Relaxed structures: Fd-3m Lu2Ti2O7(100) on Fm-3m KI(100)

1 cell of Lu2Ti2O7(100) on 2 of KI(100), with [01-1] along [001]; the film is strained by −0.2% and −0.2% in the plane and +0.2% along its normal. The learned potential PET-MAD placed the film on the substrate, for up to three pairs of terminations. DFT then relaxed up to 6 Å on each side of the interface, with the rest of the substrate held and the rest of the film rigid, and the same atoms of each slab alone.

The interface (12 I, 12 K, 16 Lu, 56 O and 16 Ti atoms), relaxed in r2SCAN+rVV10:
112
Lattice="4.9589 4.9589 0 -4.9589 4.9589 0 0 0 53.76" pbc="T T F"
I 0.001 0.001 6.506
K -2.477 2.482 6.541
K 2.482 2.482 6.541
I 0.001 4.96 6.506
I 2.476 2.48 10.029
K -4.947 4.968 10.012
K 0.012 4.968 10.012
I 2.476 7.439 10.029
I 0 0 13.526
K -2.479 2.479 13.526
K 2.479 2.479 13.526
I 0 4.959 13.526
K 0 0 17.032
I -2.479 2.479 17.032
I 2.479 2.479 17.032
K 0 4.959 17.032
I -0.166 4.904 20.355
K 2.423 7.18 20.539
K 2.468 2.691 20.661
I -4.772 4.956 20.702
K -1.844 4.898 23.235
I 1.118 6.858 24.129
I 1.901 2.901 24.299
O -1.297 3.867 25.371
K 4.818 4.984 25.526
Ti -2.211 2.821 26.522
Lu 0.325 4.706 26.54
O 2.763 5.957 27.076
O 1.358 8.558 27.341
O 0.957 1.278 27.619
O -0.654 6.146 27.652
O -1.009 3.43 27.785
O 1.556 3.933 28.134
Lu -2.378 5.204 28.569
Ti 0.428 2.476 28.821
Ti 2.792 5.196 28.82
Lu 0.259 7.509 28.977
O -0.855 1.36 29.794
O 3.675 3.825 29.784
O 1.607 6.059 29.882
O 1.712 1.772 30.046
O -3.318 3.916 30.063
O -0.325 3.852 30.173
O -0.77 6.458 30.651
Lu -1.977 2.749 31.271
Ti 0.398 5.107 31.292
Ti -2.028 7.676 31.312
Lu -4.412 5.22 31.355
O 1.705 3.96 32.134
O -0.775 1.481 32.541
O -2.842 6.429 32.531
O 1.288 6.451 32.533
O -0.762 4.373 32.551
O -0.784 8.508 32.551
O -3.252 3.962 32.947
Lu 0.464 2.719 33.787
Ti -2.014 5.201 33.787
Lu 2.941 5.199 33.786
Ti 0.465 7.681 33.785
O -0.774 6.442 34.624
O -1.187 3.972 35.039
O 1.703 3.959 35.032
O -3.265 6.025 35.022
O 1.718 6.856 35.02
O -0.365 8.906 35.042
O -0.775 1.479 35.44
Ti -2.014 2.722 36.276
Ti -4.497 5.197 36.276
Lu 0.466 5.203 36.275
Lu -2.016 7.679 36.278
O -3.254 3.96 37.114
O 1.288 1.492 37.513
O -0.784 3.55 37.531
O 4.197 4.373 37.531
O -0.775 6.439 37.521
O 2.117 6.429 37.511
O 1.707 3.962 37.928
Ti 0.464 2.722 38.765
Lu -2.017 5.199 38.767
Ti 2.945 5.201 38.767
Lu 0.464 7.678 38.767
O -0.774 1.483 39.605
O 1.718 1.897 40
O -0.365 3.948 40.022
O -3.256 3.959 40.012
O 3.772 3.972 40.019
O 1.694 6.025 40.002
O -0.775 6.438 40.42
Lu -1.99 2.664 41.198
Lu -4.52 5.183 41.288
Ti 0.488 5.21 41.262
Ti -1.909 7.744 41.268
O 1.667 3.927 41.874
O -0.622 8.441 42.355
O -0.686 1.588 42.542
O 1.469 6.438 42.523
O -3.096 4.119 42.748
O -0.608 4.508 42.82
O -2.794 6.6 42.772
Lu 0.654 2.971 43.685
Ti 0.771 7.768 43.677
Ti -1.963 5.394 43.809
Lu 2.992 5.722 44.126
O -0.613 6.574 44.413
O -0.225 9.198 44.71
O 1.973 7.419 44.921
O 2.023 3.965 44.987
O -0.318 1.78 45.358
O -2.67 5.693 45.606
Lu -1.468 7.828 45.912
Ti -4.488 5.271 46.038
O -0.397 9.211 47.223

The strained slab of Fd-3m Lu2Ti2O7(100) alone (16 Lu, 56 O and 16 Ti atoms), relaxed in r2SCAN+rVV10:
88
Lattice="4.9589 4.9589 0 -4.9589 4.9589 0 0 0 35.84" pbc="T T F"
O -1.118 3.644 7.025
Ti -2.136 2.753 8.197
Lu 0.274 4.663 8.321
O 2.415 5.892 8.624
O 1.373 8.505 8.912
O 0.753 1.234 9.288
O -0.783 6.111 9.287
O -1.08 3.423 9.518
O 1.529 3.83 9.808
Lu -2.545 5.158 10.128
Ti 2.745 5.159 10.401
Ti 0.361 2.418 10.537
Lu 0.218 7.486 10.558
O 3.626 3.789 11.38
O 1.537 5.988 11.446
O -0.943 1.323 11.473
O 1.689 1.705 11.688
O -3.374 3.872 11.689
O -0.332 3.815 11.857
O -0.752 6.483 12.327
Lu -1.995 2.763 12.933
Ti 0.397 5.103 12.932
Ti -2.034 7.667 12.937
Lu -4.428 5.192 13.019
O 1.696 3.962 13.778
O -0.783 1.482 14.185
O -0.77 4.375 14.195
O -2.85 6.431 14.175
O 1.28 6.453 14.176
O -0.793 8.51 14.194
O -3.26 3.964 14.591
Lu 0.456 2.721 15.43
Ti -2.022 5.203 15.43
Lu 2.933 5.201 15.43
Ti 0.456 7.683 15.428
O -0.782 6.444 16.268
O -1.195 3.974 16.683
O 1.695 3.961 16.676
O -3.273 6.027 16.666
O 1.71 6.857 16.664
O -0.374 8.908 16.686
O -0.783 1.481 17.084
Ti -2.022 2.724 17.92
Ti -4.505 5.199 17.92
Lu 0.458 5.205 17.919
Lu -2.025 7.681 17.921
O -3.262 3.962 18.758
O 1.28 1.494 19.157
O -0.793 3.551 19.174
O 4.189 4.375 19.175
O -0.783 6.441 19.165
O 2.109 6.431 19.155
O 1.699 3.964 19.571
Ti 0.456 2.724 20.409
Lu -2.026 5.201 20.41
Ti 2.937 5.203 20.411
Lu 0.456 7.68 20.41
O -0.782 1.485 21.248
O 1.71 1.899 21.644
O 1.686 6.027 21.646
O -0.373 3.95 21.666
O -3.264 3.961 21.656
O 3.764 3.974 21.663
O -0.783 6.439 22.064
Lu -1.998 2.666 22.841
Lu -4.528 5.185 22.931
Ti 0.48 5.212 22.906
Ti -1.917 7.746 22.911
O 1.659 3.928 23.518
O -0.63 8.443 23.999
O -0.694 1.59 24.185
O 1.461 6.439 24.166
O -3.104 4.121 24.392
O -2.802 6.602 24.416
O -0.616 4.51 24.464
Lu 0.646 2.973 25.329
Ti 0.763 7.77 25.32
Ti -1.971 5.396 25.453
Lu 2.984 5.724 25.769
O -0.621 6.576 26.057
O -0.233 9.2 26.353
O 2.014 3.967 26.63
O 1.965 7.421 26.564
O -0.327 1.782 27.001
O -2.678 5.695 27.25
Lu -1.477 7.83 27.556
Ti -4.496 5.272 27.682
O -0.406 9.213 28.866

The interface (12 I, 12 K, 16 Lu, 56 O and 16 Ti atoms), relaxed in r2SCAN+rVV10:
112
Lattice="4.9589 4.9589 0 -4.9589 4.9589 0 0 0 56" pbc="T T F"
I 0.001 0.001 7.229
I 0.001 4.96 7.229
K -2.477 2.482 7.264
K 2.482 2.482 7.264
K -4.947 4.968 10.735
K 0.012 4.968 10.735
I 2.476 2.48 10.752
I 2.476 7.439 10.752
I 0 0 14.249
K -2.479 2.479 14.249
K 2.479 2.479 14.249
I 0 4.959 14.249
K 0 0 17.755
I -2.479 2.479 17.755
I 2.479 2.479 17.755
K 0 4.959 17.755
K 2.377 2.567 21.236
I -0.093 5.062 21.232
K -2.425 2.436 21.316
I 0.039 9.863 21.319
I 2.083 2.814 24.609
K -0.35 5.311 24.706
K 0.108 9.665 24.89
I -2.216 2.255 25.012
O -2.151 5.144 26.936
O -0.021 7.443 26.943
Lu -3.09 3.328 27.834
Ti -1.131 6.335 27.85
O -2.134 7.318 29.085
O -4.191 4.425 29.23
O -1.295 4.696 29.198
O 0.519 6.468 29.154
O -1.915 2.154 29.528
Ti -0.79 3.472 30.384
Lu -3.055 5.758 30.368
Ti 1.724 5.983 30.376
Lu -0.574 8.251 30.36
O 0.644 4.551 31.215
O 0.254 2.045 31.393
O 3.145 4.937 31.377
O -1.896 4.192 31.624
O 0.99 7.09 31.608
O -1.834 7.027 31.69
O -4.337 4.562 32.131
Ti -0.613 0.845 32.715
Lu 1.845 3.351 32.748
Ti -3.109 3.333 32.933
Lu -0.645 5.831 32.881
O -1.868 2.09 33.651
O -2.284 4.581 34.049
O 3.503 4.559 34.048
O 0.602 1.68 34.067
O 0.611 4.569 34.058
O 0.624 7.462 34.068
O -1.866 7.051 34.464
Lu -0.631 3.329 35.303
Ti -3.108 5.811 35.301
Lu 1.851 5.808 35.303
Ti -0.628 8.29 35.303
O -4.347 4.572 36.141
O -1.869 2.09 36.548
O 3.08 4.155 36.538
O -1.854 4.986 36.537
O 1.021 2.078 36.558
O 0.199 7.061 36.556
O 0.611 4.568 36.956
Lu -0.63 0.85 37.794
Lu -3.107 3.333 37.792
Ti 1.848 3.328 37.792
Ti -0.628 5.811 37.793
O -1.868 7.049 38.631
O 0.624 2.503 39.048
O -4.348 4.57 39.038
O -1.455 4.559 39.028
O 2.675 4.581 39.029
O 0.602 6.638 39.047
O -1.866 2.092 39.444
Ti -0.628 3.331 40.283
Lu -3.108 5.808 40.283
Ti 1.851 5.811 40.282
Lu -0.631 8.288 40.283
O 0.612 4.572 41.121
O 0.199 2.102 41.536
O -1.879 4.155 41.519
O 3.105 4.986 41.517
O -1.869 7.048 41.529
O 1.021 7.037 41.539
O -4.348 4.568 41.937
Ti -0.62 0.847 42.65
Lu 1.838 3.348 42.727
Lu -0.643 5.818 42.842
Ti -3.088 3.299 42.878
O -1.854 2.078 43.454
O 0.637 4.546 43.94
O 0.581 1.694 43.985
O 3.487 4.602 43.977
O -2.236 4.514 44.221
O 0.669 7.422 44.224
O -1.83 7.013 44.419
Ti -3.284 5.919 45.215
Ti -0.745 8.466 45.212
Lu -0.573 3.303 45.288
Lu 1.882 5.756 45.288
O -4.371 4.59 46.097
O -1.776 2.002 46.425
O 1.198 2.177 46.438
O 2.992 3.982 46.425
O 0.388 4.794 46.626
Lu -0.677 0.917 47.779
Ti 1.434 3.752 47.826
O 0.355 2.595 48.717
O 2.598 4.828 48.71

The strained slab of Fd-3m Lu2Ti2O7(100) alone (16 Lu, 56 O and 16 Ti atoms), relaxed in r2SCAN+rVV10:
88
Lattice="4.9589 4.9589 0 -4.9589 4.9589 0 0 0 35.84" pbc="T T F"
O -2.196 5.121 7.056
O 0.058 7.368 7.064
Ti -1.103 6.277 7.931
Lu -3.192 3.417 7.969
O -2.124 7.294 9.161
O -1.309 4.688 9.309
O 0.473 6.473 9.318
O -4.249 4.461 9.367
O -1.963 2.171 9.652
Ti -0.829 3.475 10.516
Lu -3.07 5.787 10.477
Ti 1.691 5.998 10.518
Lu -0.617 8.239 10.475
O 0.607 4.561 11.356
O 0.226 2.054 11.505
O 3.114 4.943 11.503
O -1.936 4.214 11.742
O 0.953 7.106 11.747
O -1.871 7.041 11.81
O -4.367 4.579 12.269
Ti -0.642 0.851 12.838
Lu 1.81 3.365 12.88
Lu -0.676 5.846 13.007
Ti -3.138 3.349 13.063
O -1.899 2.109 13.779
O 0.57 1.698 14.195
O -2.316 4.599 14.178
O 0.58 4.588 14.186
O 3.472 4.578 14.176
O 0.593 7.481 14.196
O -1.897 7.069 14.592
Lu -0.663 3.348 15.431
Ti -3.14 5.829 15.43
Lu 1.819 5.826 15.431
Ti -0.659 8.308 15.432
O -4.378 4.591 16.269
O -1.901 2.108 16.677
O 0.989 2.096 16.687
O 3.049 4.174 16.667
O -1.886 5.004 16.665
O 0.168 7.08 16.684
O 0.58 4.586 17.085
Lu -0.662 0.869 17.922
Ti 1.817 3.346 17.921
Lu -3.138 3.352 17.92
Ti -0.659 5.83 17.921
O -1.899 7.067 18.759
O 0.593 2.522 19.176
O -4.379 4.588 19.166
O -1.487 4.578 19.156
O 2.643 4.599 19.158
O 0.57 6.657 19.176
O -1.897 2.111 19.572
Ti -0.659 3.35 20.412
Lu -3.14 5.826 20.412
Ti 1.819 5.829 20.41
Lu -0.663 8.307 20.412
O 0.581 4.59 21.249
O -1.91 4.174 21.647
O 3.073 5.004 21.645
O 0.168 2.121 21.664
O -1.901 7.067 21.657
O 0.989 7.055 21.667
O -4.379 4.586 22.065
Ti -0.651 0.866 22.778
Lu 1.806 3.366 22.855
Ti -3.12 3.317 23.007
Lu -0.675 5.837 22.97
O -1.886 2.097 23.582
O 0.549 1.712 24.113
O 0.606 4.565 24.068
O 3.456 4.621 24.105
O -2.267 4.532 24.35
O 0.638 7.44 24.352
O -1.862 7.032 24.547
Ti -3.315 5.938 25.343
Ti -0.776 8.485 25.34
Lu -0.605 3.322 25.416
Lu 1.851 5.775 25.416
O -4.403 4.609 26.225
O -1.808 2.02 26.553
O 1.167 2.196 26.567
O 2.961 4.001 26.554
O 0.357 4.813 26.755
Lu -0.709 0.936 27.908
Ti 1.402 3.77 27.954
O 0.323 2.613 28.845
O 2.567 4.846 28.838
